Relaxed structures: Y3AlO

In Y3AlO, one Al atom in 7 was replaced by Fe or Sn. All runs used one cell of 35 atoms, in which the atoms and the lattice relaxed.

Y3AlO (R-3m), relaxed in HISS:
{"group": "R-3m", "cell": {"a": 6.663, "c": 8.163}, "sites": [["Al", "3a", 0, 0, 0], ["O", "3b", 0, 0, 0.5], ["Y", "9e", 0, 0.5, 0]]}

Fe substituting for Al in Y3AlO (R-3m), 1 in 7, spin-polarized, relaxed in r2SCAN:
{"group": "R-3", "cell": {"a": 17.666, "c": 8.178}, "sites": [["Al", "18f", 0.0476, 0.8092, 0.6658], ["Fe", "3a", 0, 0, 0], ["O", "3b", 0, 0, 0.5], ["O", "18f", 0.0478, 0.8094, 0.1667], ["Y", "9e", 0, 0.5, 0], ["Y", "18f", 0.0233, 0.9053, 0.3309], ["Y", "18f", 0.0235, 0.4054, 0.3352], ["Y", "18f", 0.0705, 0.2117, 0.0003]]}

Fe substituting for Al in Y3AlO (R-3m), 1 in 7, spin-polarized, relaxed in PBEsol:
{"group": "R-3", "cell": {"a": 17.484, "c": 8.094}, "sites": [["Al", "18f", 0.0476, 0.8089, 0.6647], ["Fe", "3a", 0, 0, 0], ["O", "3b", 0, 0, 0.5], ["O", "18f", 0.0477, 0.8096, 0.1665], ["Y", "9e", 0, 0.5, 0], ["Y", "18f", 0.0231, 0.9053, 0.3307], ["Y", "18f", 0.0233, 0.4055, 0.336], ["Y", "18f", 0.0701, 0.2108, 0.0006]]}

Fe substituting for Al in Y3AlO (R-3m), 1 in 7, spin-polarized, relaxed in HISS:
{"group": "R-3", "cell": {"a": 17.64, "c": 8.172}, "sites": [["Al", "18f", 0.0476, 0.8094, 0.6664], ["Fe", "3a", 0, 0, 0], ["O", "3b", 0, 0, 0.5], ["O", "18f", 0.0476, 0.8097, 0.1657], ["Y", "9e", 0, 0.5, 0], ["Y", "18f", 0.0239, 0.9049, 0.3328], ["Y", "18f", 0.0241, 0.4051, 0.3334], ["Y", "18f", 0.0714, 0.2138, 0.9996]]}

Fe substituting for Al in Y3AlO (R-3m), 1 in 7, spin-polarized, relaxed in HSE06:
{"group": "R-3", "cell": {"a": 17.644, "c": 8.171}, "sites": [["Al", "18f", 0.0476, 0.8094, 0.6662], ["Fe", "3a", 0, 0, 0], ["O", "3b", 0, 0, 0.5], ["O", "18f", 0.0477, 0.8096, 0.1657], ["Y", "9e", 0, 0.5, 0], ["Y", "18f", 0.0238, 0.905, 0.3324], ["Y", "18f", 0.0241, 0.4051, 0.3338], ["Y", "18f", 0.0712, 0.2134, 0.9999]]}

Sn substituting for Al in Y3AlO (R-3m), 1 in 7, relaxed in r2SCAN:
{"group": "R-3", "cell": {"a": 17.679, "c": 8.182}, "sites": [["Al", "18f", 0.0476, 0.8097, 0.6672], ["O", "3b", 0, 0, 0.5], ["O", "18f", 0.0477, 0.8094, 0.1668], ["Sn", "3a", 0, 0, 0], ["Y", "9e", 0, 0.5, 0], ["Y", "18f", 0.024, 0.4047, 0.3325], ["Y", "18f", 0.0244, 0.9045, 0.3353], ["Y", "18f", 0.0722, 0.216, 0.9994]]}

Sn substituting for Al in Y3AlO (R-3m), 1 in 7, relaxed in PBEsol:
{"group": "R-3", "cell": {"a": 17.502, "c": 8.105}, "sites": [["Al", "18f", 0.0476, 0.8096, 0.6671], ["O", "3b", 0, 0, 0.5], ["O", "18f", 0.0477, 0.8093, 0.1668], ["Sn", "3a", 0, 0, 0], ["Y", "9e", 0, 0.5, 0], ["Y", "18f", 0.024, 0.4047, 0.3327], ["Y", "18f", 0.0242, 0.9045, 0.3348], ["Y", "18f", 0.072, 0.2156, 0.9995]]}

Sn substituting for Al in Y3AlO (R-3m), 1 in 7, relaxed in HSE06:
{"group": "R-3", "cell": {"a": 17.645, "c": 8.17}, "sites": [["Al", "18f", 0.0477, 0.8097, 0.6672], ["O", "3b", 0, 0, 0.5], ["O", "18f", 0.0477, 0.8092, 0.1669], ["Sn", "3a", 0, 0, 0], ["Y", "9e", 0, 0.5, 0], ["Y", "18f", 0.024, 0.4048, 0.3328], ["Y", "18f", 0.0243, 0.9045, 0.3351], ["Y", "18f", 0.072, 0.2157, 0.9995]]}
